Relaxed structures from a DFT study of N on C's site at the Si core of the basal 30° Shockley partial in SiC (P63mc)

They can include metastable forms and reference structures, such as a clean host or a free molecule. Learned potentials proposed many of the starting structures, and made any amorphous part.

The defect in the dipole's cell (C447NSi448, charge -1), relaxed in r2SCAN:
896
Lattice="19.1785 -20.1684 -0.681 18.2296 20.1684 0.7312 0 0 12.3107" pbc="T T T"
Si 11.867 0.265 0.045
Si 20.817 -2.199 0.135
C 15.395 -0.33 0.087
C 17.269 -17.955 0.188
Si 20.834 -17.332 0.191
C 20.889 -15.44 0.249
C 20.897 -5.352 0.244
Si 19.105 -4.729 0.231
C 19.053 -2.833 0.16
C 24.434 -2.799 0.185
Si 15.491 -2.219 0.194
Si 26.207 -2.141 0.204
C 15.554 -15.433 0.29
Si 19.115 -14.811 0.263
C 19.145 -12.912 0.299
C 24.504 -12.925 0.318
Si 15.589 -12.291 0.334
Si 20.928 -12.291 0.297
C 15.594 -10.404 0.33
C 20.934 -10.396 0.306
Si 17.37 -9.774 0.306
Si 22.714 -9.763 0.325
C 17.362 -7.879 0.287
C 22.707 -7.859 0.318
Si 15.582 -7.262 0.301
Si 20.918 -7.245 0.285
C 15.562 -5.376 0.273
Si 13.781 -4.757 0.313
Si 24.472 -4.697 0.279
C 13.742 -2.863 0.276
Si 10.248 -2.317 0.335
C 13.809 -12.905 0.374
C 10.258 -10.393 0.43
C 26.289 -10.401 0.385
Si 12.038 -9.776 0.38
Si 28.071 -9.768 0.45
C 12.033 -7.893 0.359
Si 10.253 -7.286 0.418
Si 26.285 -7.211 0.391
C 10.248 -5.414 0.421
C 26.282 -5.295 0.357
C 28.067 -7.853 0.475
Si 8.478 -4.785 0.494
Si 29.892 -4.694 0.537
C 8.485 -2.907 0.533
C 31.668 -5.344 0.594
C 29.929 -2.773 0.591
Si 4.996 -2.219 0.646
Si 8.663 0.249 0.588
C 3.217 -2.845 0.661
Si 31.757 -2.189 0.684
C 5.072 -0.327 0.743
C 31.864 -0.297 0.824
Si 3.322 0.316 0.771
Si 35.421 0.328 0.832
C 3.425 2.203 0.868
Si 7.048 2.788 0.932
Si 30.161 0.373 0.956
C 8.847 2.116 0.985
C 30.201 2.243 1.025
Si 33.742 2.85 0.964
C 7.091 4.687 0.995
Si 5.303 5.337 0.964
Si 7.112 7.86 1.042
Si 28.487 2.974 1.142
Si 10.697 5.296 1.121
Si 32.023 5.371 1.076
C 10.691 7.213 1.125
C 28.49 4.824 1.166
Si 26.712 5.418 1.246
C 26.71 7.295 1.236
Si 12.472 7.853 1.206
Si 28.491 7.902 1.177
C 12.465 9.754 1.215
Si 24.927 10.398 1.229
C 24.928 12.279 1.223
Si 12.47 12.925 1.246
C 25 2.25 1.316
C 12.498 4.684 1.257
C 23.182 4.751 1.324
Si 16.077 5.349 1.327
Si 21.405 5.372 1.344
C 16.053 7.246 1.283
C 21.385 7.263 1.311
Si 17.828 7.876 1.304
Si 23.155 7.895 1.286
C 17.818 9.765 1.291
C 23.15 9.774 1.266
Si 14.248 10.391 1.26
Si 19.597 10.399 1.292
C 14.251 12.293 1.279
C 19.602 12.292 1.298
Si 17.827 12.916 1.306
Si 23.158 12.909 1.269
C 17.851 14.804 1.336
C 23.173 14.791 1.298
Si 16.081 15.439 1.335
Si 21.408 15.432 1.334
Si 25.081 0.354 1.438
C 14.341 2.189 1.421
C 19.706 2.215 1.429
Si 12.522 2.786 1.351
Si 17.917 2.837 1.427
Si 23.223 2.865 1.374
C 17.865 4.726 1.359
C 16.13 17.333 1.396
Si 17.921 17.967 1.412
C 23.35 -0.298 1.524
Si 19.806 0.321 1.536
C 18 19.859 1.49
C 18.059 -0.322 1.575
Si 14.451 0.298 1.6
C 19.93 -17.958 1.715
Si 18.165 -17.327 1.737
C 16.394 -2.846 1.733
C 21.732 -2.821 1.696
Si 18.15 -2.21 1.687
Si 23.502 -2.182 1.691
C 12.663 -0.352 1.693
C 18.218 -15.438 1.795
Si 16.449 -14.809 1.829
Si 21.793 -14.817 1.798
C 21.823 -12.915 1.834
Si 18.256 -12.292 1.842
C 18.261 -10.401 1.844
Si 20.04 -9.769 1.841
C 14.695 -7.881 1.849
C 20.031 -7.871 1.826
Si 18.248 -7.254 1.819
C 18.226 -5.364 1.782
C 23.582 -5.333 1.82
Si 16.441 -4.74 1.794
Si 21.782 -4.718 1.777
C 27.205 -2.721 1.819
Si 12.827 -2.234 1.807
C 16.475 -12.913 1.865
Si 12.929 -12.278 1.922
Si 23.608 -12.295 1.854
C 12.928 -10.398 1.911
C 23.611 -10.394 1.87
Si 14.704 -9.773 1.871
Si 25.394 -9.76 1.914
C 25.388 -7.846 1.919
Si 12.913 -7.268 1.885
Si 23.597 -7.231 1.862
C 12.894 -5.38 1.868
Si 11.113 -4.759 1.944
Si 27.189 -4.657 1.905
C 11.067 -2.832 1.949
Si 9.366 -9.777 1.978
C 9.362 -7.9 1.963
Si 7.589 -7.277 2.022
Si 28.966 -7.223 2.031
C 7.597 -5.402 2.044
C 28.976 -5.311 2.046
Si 5.837 -4.75 2.103
Si 7.663 -2.257 2.114
Si 29.046 -2.162 2.15
Si 32.58 -4.721 2.158
C 5.874 -2.857 2.159
C 32.626 -2.823 2.223
Si 2.345 -2.205 2.211
C 7.825 -0.367 2.191
Si 34.431 -2.197 2.261
C 2.417 -0.313 2.287
Si 0.664 0.324 2.31
Si 6.021 0.29 2.272
C 34.513 -0.305 2.357
Si 32.758 0.339 2.405
Si 27.637 0.547 2.358
C 6.125 2.176 2.439
Si 4.341 2.82 2.425
C 29.273 -0.298 2.454
C 32.844 2.219 2.496
C 4.396 4.715 2.486
Si 9.779 2.727 2.615
Si 31.1 2.862 2.574
C 9.792 4.647 2.624
C 31.126 4.749 2.621
Si 7.999 5.309 2.558
C 8.01 7.223 2.587
C 27.621 2.364 2.702
Si 29.374 5.415 2.7
C 29.379 7.293 2.709
Si 9.793 7.849 2.653
C 9.788 9.757 2.678
Si 11.569 10.393 2.744
Si 25.851 2.918 2.828
C 25.826 4.788 2.801
Si 13.394 5.329 2.798
Si 24.055 5.395 2.848
C 13.376 7.231 2.76
C 24.044 7.28 2.824
Si 15.154 7.866 2.81
Si 20.494 7.884 2.847
Si 25.82 7.901 2.781
C 15.144 9.759 2.805
C 20.486 9.77 2.829
C 25.816 9.775 2.761
Si 16.925 10.395 2.828
Si 22.262 10.402 2.81
C 11.569 12.302 2.769
C 16.93 12.291 2.84
C 22.267 12.289 2.81
Si 15.151 12.916 2.828
Si 20.494 12.916 2.837
C 11.607 2.136 2.893
C 22.356 2.229 2.932
Si 15.238 2.824 2.949
C 15.191 4.713 2.867
C 20.527 4.736 2.895
Si 18.745 5.36 2.891
C 18.721 7.255 2.851
C 15.175 14.808 2.858
C 20.515 14.801 2.867
Si 18.748 15.437 2.884
C 18.792 17.329 2.941
C 26.057 -0.249 2.993
Si 22.447 0.336 3.047
C 17.038 2.206 2.975
Si 20.576 2.848 2.954
C 15.404 -0.334 3.131
C 20.701 -0.311 3.092
Si 17.149 0.311 3.089
C 19.051 -2.834 3.24
Si 20.814 -2.199 3.214
C 17.269 -17.956 3.266
Si 20.834 -17.332 3.267
C 20.89 -15.441 3.326
Si 19.115 -14.812 3.34
C 15.563 -5.376 3.348
C 20.896 -5.353 3.323
Si 19.104 -4.729 3.31
C 13.743 -2.868 3.333
C 24.448 -2.787 3.263
Si 15.491 -2.223 3.259
Si 26.234 -2.12 3.285
Si 11.79 0.255 3.293
C 15.554 -15.434 3.368
C 19.145 -12.913 3.377
C 24.502 -12.922 3.395
Si 15.59 -12.291 3.41
Si 20.928 -12.292 3.374
C 15.594 -10.404 3.405
C 20.934 -10.397 3.383
Si 17.371 -9.773 3.383
Si 22.714 -9.764 3.403
C 12.033 -7.894 3.436
C 17.362 -7.879 3.363
C 22.706 -7.861 3.396
Si 15.583 -7.263 3.378
Si 20.918 -7.245 3.364
C 26.282 -5.299 3.435
Si 13.782 -4.759 3.385
Si 24.478 -4.69 3.357
C 13.81 -12.904 3.451
C 10.257 -10.392 3.509
C 26.289 -10.401 3.462
Si 12.038 -9.777 3.456
Si 28.071 -9.768 3.527
Si 10.253 -7.288 3.487
Si 26.285 -7.212 3.468
C 10.247 -5.417 3.492
C 28.067 -7.853 3.551
Si 8.475 -4.791 3.583
Si 29.895 -4.701 3.625
C 8.473 -2.918 3.643
Si 10.227 -2.316 3.596
C 31.671 -5.351 3.673
C 3.218 -2.845 3.732
C 29.934 -2.804 3.69
Si 4.997 -2.219 3.715
Si 31.749 -2.186 3.774
C 5.08 -0.326 3.786
Si 3.326 0.316 3.828
Si 8.591 0.264 3.836
C 31.859 -0.296 3.935
Si 35.419 0.328 3.912
C 3.427 2.203 3.942
Si 30.111 0.358 4.013
Si 7.034 2.803 4.018
Si 33.742 2.847 4.039
Si 5.299 5.342 4.042
C 8.812 2.139 4.081
C 30.203 2.24 4.112
C 7.083 4.697 4.074
Si 7.112 7.86 4.12
C 10.217 -0.506 4.157
Si 28.477 2.928 4.232
C 28.484 4.8 4.247
Si 10.698 5.297 4.195
Si 32.023 5.373 4.155
C 10.692 7.213 4.201
C 12.503 4.689 4.328
Si 26.714 5.412 4.322
C 26.71 7.292 4.313
Si 12.473 7.852 4.283
Si 28.49 7.903 4.255
C 12.465 9.754 4.292
C 23.15 9.775 4.344
Si 14.248 10.39 4.337
Si 24.927 10.399 4.306
C 24.929 12.281 4.3
Si 12.472 12.923 4.324
Si 23.158 12.909 4.344
C 24.997 2.26 4.392
Si 12.536 2.796 4.423
Si 23.223 2.867 4.449
C 17.864 4.725 4.437
C 23.181 4.753 4.402
Si 16.075 5.348 4.405
Si 21.404 5.373 4.422
C 16.052 7.245 4.361
C 21.384 7.264 4.388
Si 17.828 7.876 4.382
Si 23.155 7.896 4.364
C 17.818 9.765 4.369
Si 19.596 10.399 4.37
C 14.252 12.291 4.357
C 19.602 12.292 4.375
Si 17.827 12.916 4.384
C 17.851 14.804 4.414
C 23.173 14.791 4.371
Si 16.08 15.44 4.413
Si 21.408 15.432 4.409
Si 25.11 0.371 4.5
C 14.357 2.191 4.493
C 19.703 2.215 4.508
Si 17.914 2.835 4.506
C 16.129 17.334 4.472
Si 17.92 17.967 4.49
C 23.361 -0.289 4.587
Si 19.797 0.32 4.615
C 17.998 19.859 4.568
C 12.847 -0.367 4.75
C 18.042 -0.32 4.656
Si 14.536 0.297 4.662
C 19.933 -17.959 4.793
Si 18.166 -17.33 4.814
C 16.383 -2.843 4.812
C 21.734 -2.82 4.771
Si 18.143 -2.209 4.765
Si 23.504 -2.173 4.763
C 18.217 -15.439 4.873
Si 16.448 -14.809 4.908
Si 21.79 -14.814 4.876
C 16.475 -12.912 4.942
C 21.821 -12.913 4.912
Si 18.255 -12.292 4.92
Si 23.608 -12.295 4.933
C 18.261 -10.401 4.922
C 23.611 -10.394 4.949
Si 14.709 -9.779 4.949
Si 20.039 -9.769 4.919
C 14.705 -7.894 4.927
C 20.03 -7.871 4.904
Si 18.246 -7.254 4.896
Si 23.597 -7.231 4.938
C 12.927 -5.419 4.945
C 18.222 -5.364 4.86
C 23.583 -5.334 4.895
Si 16.436 -4.738 4.873
Si 21.783 -4.717 4.853
C 27.197 -2.732 4.897
Si 12.873 -2.261 4.881
Si 12.929 -12.278 4.999
C 12.929 -10.398 4.989
Si 25.394 -9.76 4.992
C 9.364 -7.892 5.042
C 25.389 -7.846 4.997
Si 12.93 -7.288 4.963
Si 11.153 -4.838 5.018
Si 27.188 -4.659 4.982
C 11.167 -3.009 5.019
Si 9.367 -9.772 5.056
Si 7.588 -7.278 5.101
Si 28.965 -7.226 5.11
C 7.589 -5.406 5.124
C 28.973 -5.321 5.128
Si 5.827 -4.755 5.181
Si 32.583 -4.725 5.234
C 5.842 -2.87 5.239
Si 7.6 -2.25 5.196
Si 29.021 -2.147 5.222
C 32.634 -2.83 5.301
Si 2.352 -2.205 5.288
Si 34.433 -2.198 5.339
C 7.613 -0.358 5.291
C 2.434 -0.313 5.363
C 34.523 -0.307 5.438
Si 0.67 0.322 5.388
Si 5.926 0.306 5.363
C 29.158 -0.265 5.519
Si 32.774 0.336 5.472
C 6.101 2.189 5.519
Si 4.331 2.832 5.504
C 32.846 2.221 5.574
Si 31.098 2.866 5.647
C 4.39 4.722 5.564
Si 8.001 5.309 5.635
Si 9.797 2.741 5.683
C 9.798 4.654 5.701
C 31.127 4.751 5.698
C 8.01 7.223 5.665
Si 9.793 7.848 5.731
C 27.588 2.371 5.779
Si 29.375 5.416 5.767
C 13.374 7.229 5.839
C 29.379 7.294 5.783
C 9.788 9.756 5.756
C 25.817 9.778 5.838
Si 11.569 10.392 5.822
C 11.569 12.3 5.847
C 10.243 -0.515 5.896
Si 25.837 2.93 5.901
C 15.189 4.713 5.948
C 25.82 4.797 5.881
Si 13.392 5.325 5.879
Si 24.051 5.4 5.926
C 18.721 7.255 5.928
C 24.042 7.284 5.901
Si 15.153 7.865 5.888
Si 20.494 7.884 5.925
Si 25.819 7.903 5.857
C 15.143 9.758 5.883
C 20.486 9.77 5.907
Si 16.925 10.394 5.905
Si 22.263 10.403 5.887
C 16.931 12.29 5.917
C 22.268 12.291 5.887
Si 15.152 12.915 5.905
Si 20.495 12.916 5.915
C 15.178 14.806 5.936
C 20.516 14.802 5.944
C 25.946 -0.286 6.045
C 11.638 2.154 5.952
C 22.359 2.23 6.009
Si 15.234 2.823 6.03
Si 20.577 2.848 6.031
C 20.527 4.735 5.972
Si 18.745 5.36 5.968
Si 18.749 15.438 5.962
C 18.795 17.331 6.018
Si 22.455 0.337 6.114
Si 27.588 0.555 6.143
C 17.035 2.206 6.057
C 15.395 -0.33 6.242
C 20.706 -0.311 6.167
Si 11.867 0.265 6.2
Si 17.145 0.311 6.187
C 17.267 -17.956 6.344
Si 20.834 -17.332 6.346
C 19.052 -2.834 6.316
C 24.431 -2.799 6.342
Si 15.491 -2.219 6.349
Si 20.816 -2.199 6.29
Si 26.205 -2.136 6.35
C 15.553 -15.435 6.447
C 20.889 -15.441 6.404
Si 19.115 -14.811 6.418
C 17.362 -7.879 6.442
Si 20.918 -7.245 6.441
C 15.562 -5.376 6.429
C 20.897 -5.352 6.399
Si 19.105 -4.729 6.386
Si 24.472 -4.696 6.434
C 13.742 -2.863 6.431
C 13.808 -12.907 6.53
C 19.145 -12.912 6.454
C 24.504 -12.925 6.473
Si 15.589 -12.292 6.489
Si 20.928 -12.291 6.453
C 15.593 -10.405 6.485
C 20.934 -10.397 6.461
C 26.289 -10.401 6.54
Si 12.038 -9.776 6.535
Si 17.37 -9.774 6.462
Si 22.715 -9.763 6.481
C 12.033 -7.893 6.514
C 22.707 -7.859 6.474
Si 15.582 -7.262 6.456
Si 26.285 -7.212 6.547
C 26.28 -5.298 6.514
Si 13.781 -4.757 6.468
Si 10.248 -2.317 6.491
C 10.258 -10.393 6.586
Si 28.071 -9.768 6.605
C 28.067 -7.854 6.63
Si 10.253 -7.287 6.574
C 10.248 -5.414 6.577
Si 8.478 -4.785 6.65
C 31.672 -5.351 6.75
Si 29.895 -4.699 6.696
C 8.485 -2.907 6.688
Si 8.664 0.249 6.743
C 3.217 -2.845 6.816
C 29.937 -2.801 6.758
Si 4.996 -2.219 6.801
Si 31.753 -2.189 6.843
C 5.072 -0.327 6.898
Si 3.322 0.316 6.926
C 31.872 -0.298 6.996
Si 35.419 0.327 6.989
C 3.425 2.203 7.023
Si 30.14 0.352 7.076
C 8.847 2.116 7.14
Si 7.048 2.788 7.088
Si 33.739 2.847 7.119
C 7.091 4.687 7.15
Si 5.303 5.337 7.119
C 30.198 2.241 7.186
Si 32.021 5.367 7.232
Si 7.112 7.86 7.198
Si 28.482 2.974 7.296
C 28.49 4.827 7.322
Si 10.697 5.296 7.276
C 10.691 7.213 7.28
Si 28.491 7.901 7.333
C 12.498 4.684 7.412
Si 26.711 5.42 7.4
C 16.053 7.246 7.439
C 26.709 7.296 7.391
Si 12.472 7.852 7.361
Si 23.154 7.896 7.442
C 12.465 9.754 7.37
C 17.818 9.765 7.447
C 23.15 9.775 7.422
Si 14.248 10.39 7.415
Si 19.597 10.399 7.447
Si 24.927 10.398 7.385
C 14.252 12.29 7.434
C 24.928 12.279 7.379
Si 12.472 12.923 7.401
Si 23.158 12.909 7.424
C 24.996 2.253 7.472
Si 12.522 2.786 7.507
Si 23.222 2.866 7.529
C 17.865 4.726 7.514
C 23.18 4.753 7.48
Si 16.077 5.349 7.483
Si 21.404 5.372 7.5
C 21.384 7.264 7.466
Si 17.828 7.876 7.46
C 19.602 12.292 7.453
Si 17.827 12.916 7.461
C 17.851 14.804 7.491
C 23.172 14.791 7.454
Si 16.081 15.439 7.49
Si 21.408 15.432 7.489
Si 25.07 0.355 7.589
C 14.341 2.189 7.576
C 19.706 2.216 7.585
Si 17.917 2.837 7.583
C 16.129 17.333 7.551
Si 17.921 17.967 7.568
C 17.999 19.859 7.646
C 18.059 -0.322 7.731
C 23.34 -0.297 7.682
Si 19.806 0.321 7.691
Si 18.15 -2.21 7.843
Si 23.499 -2.18 7.844
C 12.663 -0.352 7.848
Si 14.451 0.298 7.755
C 19.93 -17.958 7.87
Si 18.165 -17.327 7.892
C 18.226 -5.364 7.937
Si 16.441 -4.74 7.95
Si 21.781 -4.718 7.932
C 16.394 -2.846 7.889
C 21.73 -2.822 7.852
C 18.218 -15.438 7.951
Si 16.45 -14.81 7.984
Si 21.793 -14.817 7.953
C 16.475 -12.914 8.02
C 21.823 -12.915 7.99
Si 18.256 -12.292 7.997
Si 23.608 -12.295 8.01
C 18.261 -10.401 7.999
C 23.611 -10.394 8.026
Si 14.704 -9.773 8.027
Si 20.04 -9.769 7.997
C 14.694 -7.881 8.005
C 20.031 -7.871 7.982
Si 12.913 -7.268 8.041
Si 18.247 -7.254 7.974
Si 23.597 -7.231 8.017
C 12.894 -5.38 8.024
C 23.582 -5.333 7.976
C 27.204 -2.72 7.971
Si 12.827 -2.234 7.963
Si 12.928 -12.278 8.077
C 12.928 -10.399 8.067
Si 9.366 -9.777 8.133
Si 25.394 -9.76 8.07
C 9.362 -7.9 8.118
C 25.388 -7.845 8.076
Si 11.113 -4.759 8.099
Si 27.189 -4.655 8.057
C 11.067 -2.832 8.105
Si 7.589 -7.277 8.178
Si 28.965 -7.225 8.187
C 7.597 -5.402 8.199
C 28.975 -5.315 8.205
Si 5.837 -4.75 8.258
Si 32.581 -4.723 8.311
C 5.874 -2.857 8.315
Si 7.663 -2.257 8.269
Si 29.044 -2.16 8.293
C 7.825 -0.367 8.346
C 32.63 -2.826 8.38
Si 2.346 -2.205 8.366
Si 34.432 -2.198 8.417
C 2.417 -0.313 8.442
Si 6.021 0.29 8.427
C 34.514 -0.306 8.519
Si 0.664 0.324 8.465
Si 27.625 0.557 8.498
C 29.257 -0.294 8.638
Si 32.759 0.336 8.556
C 6.125 2.176 8.594
Si 4.341 2.82 8.58
C 4.396 4.715 8.642
C 32.842 2.217 8.655
Si 31.094 2.853 8.724
Si 7.999 5.309 8.713
C 8.01 7.223 8.742
Si 9.779 2.727 8.77
C 9.792 4.647 8.779
C 31.124 4.742 8.781
Si 9.793 7.849 8.809
C 9.788 9.757 8.834
C 27.617 2.372 8.86
Si 29.373 5.415 8.854
C 13.376 7.231 8.916
C 29.379 7.293 8.865
Si 25.82 7.901 8.936
C 25.816 9.775 8.916
Si 11.569 10.392 8.899
C 11.568 12.301 8.925
C 11.607 2.136 9.048
Si 25.85 2.921 8.982
C 15.191 4.713 9.022
C 25.825 4.791 8.956
Si 13.394 5.329 8.954
Si 18.745 5.361 9.046
Si 24.054 5.396 9.003
C 18.721 7.255 9.006
C 24.043 7.281 8.979
Si 15.154 7.865 8.966
Si 20.494 7.884 9.003
C 15.144 9.759 8.961
C 20.486 9.77 8.985
Si 16.925 10.394 8.983
Si 22.262 10.402 8.965
C 16.931 12.291 8.995
C 22.267 12.289 8.966
Si 15.152 12.916 8.983
Si 20.494 12.915 8.993
C 15.177 14.807 9.014
C 20.515 14.801 9.022
Si 18.748 15.437 9.039
C 26.049 -0.245 9.143
C 17.038 2.206 9.131
C 22.356 2.23 9.088
Si 15.238 2.824 9.104
Si 20.576 2.848 9.11
C 20.527 4.736 9.051
C 18.793 17.329 9.096
Si 17.149 0.311 9.245
Si 22.445 0.337 9.203
C 15.404 -0.334 9.287
C 20.7 -0.312 9.25
C 17.27 -17.956 9.421
Si 20.835 -17.332 9.422
C 19.05 -2.834 9.396
C 24.448 -2.786 9.418
Si 15.491 -2.223 9.415
Si 20.814 -2.199 9.37
Si 26.23 -2.11 9.429
Si 11.79 0.255 9.449
C 15.555 -15.434 9.523
C 20.89 -15.441 9.482
Si 19.116 -14.812 9.495
C 19.145 -12.913 9.532
Si 20.928 -12.292 9.53
C 20.934 -10.397 9.538
Si 17.371 -9.773 9.538
C 17.362 -7.879 9.518
Si 15.583 -7.263 9.534
Si 20.918 -7.245 9.519
C 15.563 -5.376 9.503
C 20.896 -5.353 9.478
Si 13.782 -4.759 9.54
Si 19.104 -4.729 9.465
Si 24.478 -4.689 9.512
C 13.743 -2.868 9.488
C 13.81 -12.905 9.606
C 24.502 -12.922 9.551
Si 15.59 -12.291 9.565
C 15.594 -10.404 9.56
C 26.289 -10.401 9.618
Si 12.038 -9.777 9.611
Si 22.714 -9.764 9.558
C 12.033 -7.894 9.591
C 22.706 -7.861 9.552
Si 10.253 -7.288 9.642
Si 26.285 -7.21 9.624
C 10.247 -5.417 9.647
C 26.284 -5.293 9.591
C 10.257 -10.392 9.664
Si 28.071 -9.768 9.683
C 28.067 -7.853 9.708
Si 8.475 -4.791 9.738
C 31.671 -5.349 9.828
Si 29.894 -4.703 9.777
C 8.473 -2.918 9.798
C 29.935 -2.794 9.846
Si 10.227 -2.316 9.751
C 3.218 -2.845 9.888
Si 4.997 -2.219 9.871
Si 31.755 -2.191 9.927
C 5.08 -0.326 9.942
Si 3.326 0.316 9.983
Si 8.591 0.264 9.992
C 31.85 -0.3 10.101
Si 35.422 0.328 10.067
Si 30.12 0.36 10.148
C 3.427 2.203 10.097
C 8.812 2.139 10.236
Si 7.034 2.803 10.173
Si 33.744 2.847 10.193
C 7.083 4.697 10.229
Si 5.299 5.342 10.197
C 10.217 -0.506 10.312
C 30.195 2.224 10.281
Si 32.023 5.372 10.31
Si 7.112 7.86 10.276
Si 28.475 2.932 10.382
C 28.486 4.8 10.404
Si 10.698 5.297 10.35
C 10.692 7.213 10.356
Si 12.473 7.852 10.438
Si 28.491 7.903 10.411
C 12.465 9.754 10.448
C 24.998 2.259 10.547
C 12.503 4.689 10.484
Si 26.714 5.411 10.477
C 16.052 7.245 10.517
C 21.384 7.264 10.544
C 26.711 7.291 10.469
Si 17.828 7.875 10.538
Si 23.155 7.895 10.519
C 17.818 9.764 10.525
C 23.15 9.775 10.5
Si 14.248 10.39 10.493
Si 19.597 10.399 10.525
Si 24.927 10.399 10.462
C 14.252 12.291 10.512
C 19.602 12.291 10.531
C 24.929 12.28 10.455
Si 12.472 12.923 10.479
Si 17.827 12.916 10.539
Si 23.158 12.909 10.5
C 23.173 14.791 10.527
Si 25.112 0.37 10.648
C 14.357 2.191 10.648
Si 12.536 2.796 10.578
Si 23.224 2.866 10.604
C 17.864 4.725 10.593
C 23.182 4.753 10.557
Si 16.075 5.348 10.561
Si 21.405 5.373 10.577
C 17.851 14.804 10.57
Si 16.081 15.439 10.568
Si 21.409 15.432 10.564
C 16.131 17.333 10.628
Si 17.922 17.967 10.645
C 23.365 -0.289 10.746
C 19.703 2.215 10.664
Si 17.914 2.835 10.661
C 18 19.859 10.724
C 18.042 -0.32 10.812
Si 14.536 0.297 10.817
Si 19.797 0.32 10.771
C 19.933 -17.959 10.948
C 21.735 -2.819 10.927
Si 18.143 -2.209 10.921
Si 23.505 -2.173 10.918
C 12.847 -0.367 10.905
Si 18.168 -17.329 10.969
C 18.218 -15.438 11.028
Si 21.79 -14.813 11.032
C 18.222 -5.364 11.016
C 23.583 -5.333 11.05
Si 16.436 -4.738 11.028
Si 21.783 -4.717 11.009
C 16.383 -2.843 10.968
Si 12.873 -2.261 11.036
Si 16.449 -14.808 11.063
C 16.475 -12.912 11.098
C 21.821 -12.912 11.068
Si 18.256 -12.292 11.075
Si 23.608 -12.295 11.088
C 12.929 -10.398 11.144
C 18.261 -10.4 11.077
C 23.611 -10.394 11.104
Si 14.709 -9.779 11.104
Si 20.039 -9.769 11.074
Si 25.394 -9.76 11.147
C 14.705 -7.894 11.082
C 20.03 -7.871 11.06
Si 12.93 -7.288 11.118
Si 18.246 -7.254 11.052
Si 23.597 -7.231 11.093
C 12.927 -5.419 11.101
Si 27.19 -4.658 11.137
C 27.205 -2.712 11.054
Si 12.929 -12.278 11.154
Si 9.367 -9.772 11.211
C 9.364 -7.892 11.197
C 25.389 -7.845 11.152
Si 11.153 -4.838 11.173
C 11.167 -3.009 11.174
Si 7.588 -7.278 11.256
Si 28.965 -7.227 11.265
C 7.589 -5.406 11.279
C 28.973 -5.317 11.282
Si 5.827 -4.755 11.336
Si 32.584 -4.725 11.389
C 5.842 -2.87 11.394
Si 2.353 -2.205 11.444
Si 7.6 -2.25 11.351
Si 29.02 -2.169 11.366
C 7.613 -0.358 11.446
C 32.636 -2.83 11.456
Si 34.436 -2.198 11.494
C 2.436 -0.313 11.519
Si 0.672 0.323 11.543
Si 5.926 0.306 11.518
C 34.524 -0.306 11.592
Si 32.78 0.341 11.624
N 29.165 -0.26 11.674
C 6.101 2.189 11.675
C 32.847 2.222 11.728
Si 4.331 2.832 11.66
C 4.39 4.722 11.72
Si 9.797 2.741 11.838
Si 31.102 2.87 11.803
Si 8.001 5.309 11.79
C 8.01 7.223 11.82
C 27.601 2.353 11.928
C 9.798 4.654 11.856
C 31.128 4.751 11.853
Si 29.376 5.415 11.922
C 29.38 7.293 11.939
Si 9.793 7.848 11.886
C 9.788 9.757 11.912
C 25.826 4.79 12.037
Si 13.392 5.325 12.035
C 13.374 7.229 11.994
Si 15.153 7.865 12.044
Si 25.82 7.902 12.013
C 15.143 9.759 12.038
C 25.817 9.777 11.993
Si 11.569 10.392 11.977
Si 22.263 10.402 12.043
C 11.568 12.302 12.003
C 22.268 12.291 12.043
C 10.243 -0.515 12.052
C 11.638 2.154 12.108
Si 25.839 2.921 12.054
C 15.189 4.713 12.103
C 20.528 4.735 12.128
Si 18.746 5.36 12.123
Si 24.053 5.397 12.081
C 18.722 7.255 12.084
C 24.044 7.281 12.056
Si 20.495 7.884 12.08
C 20.486 9.77 12.063
Si 16.925 10.394 12.061
C 16.93 12.29 12.073
Si 15.152 12.915 12.061
Si 20.495 12.916 12.07
C 15.178 14.806 12.092
C 20.517 14.802 12.1
Si 18.749 15.438 12.117
C 25.97 -0.29 12.191
C 17.035 2.206 12.213
C 22.36 2.23 12.165
Si 15.234 2.823 12.185
Si 20.578 2.847 12.187
C 18.796 17.331 12.174
C 20.709 -0.311 12.323
Si 17.144 0.311 12.342
Si 22.457 0.337 12.27
Si 27.593 0.559 12.324
